Relaxed structures from a DFT study of cleavage through a sheet of interstitial H in the (110) plane of GaAs (F-43m); 8.8 H per nm² or 2 per primitive cell of the plane, neutral cell, cut between atomic planes 2.00 Å apart, with Ga and As outermost on both sides

They can include metastable forms, forms that only their symmetry keeps from distorting, and reference structures, such as a clean host or a free molecule. Many lattices were held, and may come from another functional. Learned potentials proposed many of the starting structures, and made any amorphous part.

A slab (7 As and 7 Ga atoms), relaxed in r2SCAN with the first 2 atoms held:
14
Lattice="4.0093 0 0 0 5.67 0 0 0 24.5" pbc="T T F"
Ga 0 0 12.264
As 2.005 1.417 12.264
As 0 4.421 6.017
Ga 2.005 3.239 6.695
Ga 0 5.646 8.168
As 2.005 1.402 8.27
As 0 4.272 10.237
Ga 2.005 2.849 10.277
Ga 2.005 2.849 14.251
As 0 4.272 14.291
As 2.005 1.402 16.258
Ga 0 5.646 16.359
Ga 2.005 3.239 17.833
As 0 4.421 18.511

A slab (7 As, 7 Ga and 2 H atoms), relaxed in r2SCAN with the first 2 atoms held:
16
Lattice="4.0093 0 0 0 5.67 0 0 0 24.5" pbc="T T F"
Ga 0 0 12.264
As 2.005 1.417 12.264
As 3.978 4.417 6.015
Ga 1.971 3.235 6.689
Ga 3.988 5.643 8.167
As 1.982 1.399 8.267
As 3.988 4.271 10.238
Ga 1.982 2.845 10.274
Ga 2.025 2.847 14.252
As 0.019 4.274 14.292
As 2.04 1.404 16.263
Ga 0.037 5.649 16.364
Ga 2.045 3.242 17.838
As 0.04 4.424 18.517
H 3.001 2.137 21.969
H 3.395 1.997 22.581

A slab (7 As, 7 Ga and 2 H atoms), relaxed in r2SCAN with the first 2 atoms held:
16
Lattice="4.0093 0 0 0 5.67 0 0 0 24.5" pbc="T T F"
Ga 0 0 12.264
As 2.005 1.417 12.264
H 2.715 5.644 1.757
H 2.372 0.507 2.14
As 0.026 4.423 6.015
Ga 2.031 3.241 6.694
Ga 0.025 5.647 8.168
As 2.029 1.403 8.269
As 0.02 4.273 10.238
Ga 2.028 2.849 10.277
Ga 1.983 2.848 14.25
As 3.99 4.272 14.289
As 1.98 1.4 16.256
Ga 3.985 5.647 16.356
Ga 1.972 3.237 17.829
As 3.978 4.419 18.507

A slab (7 As, 7 Ga and 2 H atoms), relaxed in r2SCAN with the first 2 atoms held:
16
Lattice="4.0093 0 0 0 5.67 0 0 0 24.5" pbc="T T F"
Ga 4.008 0 12.264
As 2.004 1.417 12.264
As 3.984 4.424 6.014
Ga 1.98 3.24 6.694
Ga 3.984 5.647 8.168
As 1.981 1.403 8.269
As 3.988 4.274 10.237
Ga 1.981 2.851 10.277
Ga 2.028 2.83 14.274
As 0.021 4.248 14.262
Ga 0.027 0.018 16.242
As 2.031 1.425 16.286
As 0.028 4.162 18.164
Ga 2.032 2.755 18.355
H 0.027 5.047 19.385
H 2.033 1.88 19.636

A periodic cell of the crystal with a sheet of the guest (7 As, 7 Ga and 2 H atoms), relaxed in r2SCAN with its height free:
16
Lattice="4.0093 0 0 0 5.67 0 -2.0046 -2.835 14.1965" pbc="T T T"
H 1.917 5.237 0.83
Ga 1.963 2.662 1.01
As -0.039 4.07 1.013
H 2.013 0.216 1.183
Ga -0.031 -0.145 3.073
As 1.97 1.311 3.112
Ga 1.955 2.729 5.118
As -0.046 4.14 5.101
Ga -0.034 -0.107 7.106
As 1.97 1.309 7.115
As -0.042 -1.521 9.112
Ga 1.96 2.735 9.118
Ga -0.031 -0.1 11.115
As 1.973 1.312 11.121
As -0.032 -1.517 13.113
Ga 1.974 2.704 13.146

A periodic cell of the crystal with a sheet of the guest (7 As, 7 Ga and 2 H atoms), relaxed in r2SCAN with its height free:
16
Lattice="4.0093 0 0 0 5.67 0 -2.0046 -2.835 14.2068" pbc="T T T"
H 1.613 5.412 0.846
Ga 1.949 2.561 0.996
As -0.055 3.966 0.998
H 2.288 -0.149 1.142
Ga -0.041 -0.239 3.075
As 1.957 1.218 3.093
Ga 1.942 2.629 5.095
As -0.062 4.041 5.096
Ga -0.051 -0.204 7.099
As 1.952 1.21 7.099
As -0.055 -1.627 9.101
Ga 1.949 2.629 9.106
Ga -0.049 -0.208 11.103
As 1.954 1.204 11.107
As -0.061 -1.617 13.106
Ga 1.938 2.597 13.126

A periodic cell of the crystal with a sheet of the guest (7 As, 7 Ga and 2 H atoms), relaxed in r2SCAN with its height free:
16
Lattice="4.0093 0 0 0 5.67 0 -2.0046 -2.835 14.1698" pbc="T T T"
Ga 2.197 3.119 1.033
As 0.191 4.554 0.99
Ga 0.183 0.27 3.005
As 2.19 1.684 3.017
Ga 2.201 3.112 5.016
As 0.195 4.526 5.011
Ga 0.183 0.274 7.014
As 2.19 1.69 7.017
As 0.191 -1.151 9.012
Ga 2.197 3.107 9.021
Ga 0.181 0.286 10.997
As 2.187 1.719 11.033
H 0.22 2.073 13.02
Ga -1.813 -2.508 13.099
As 0.19 -1.077 13.098
H 0.138 1.34 13.146
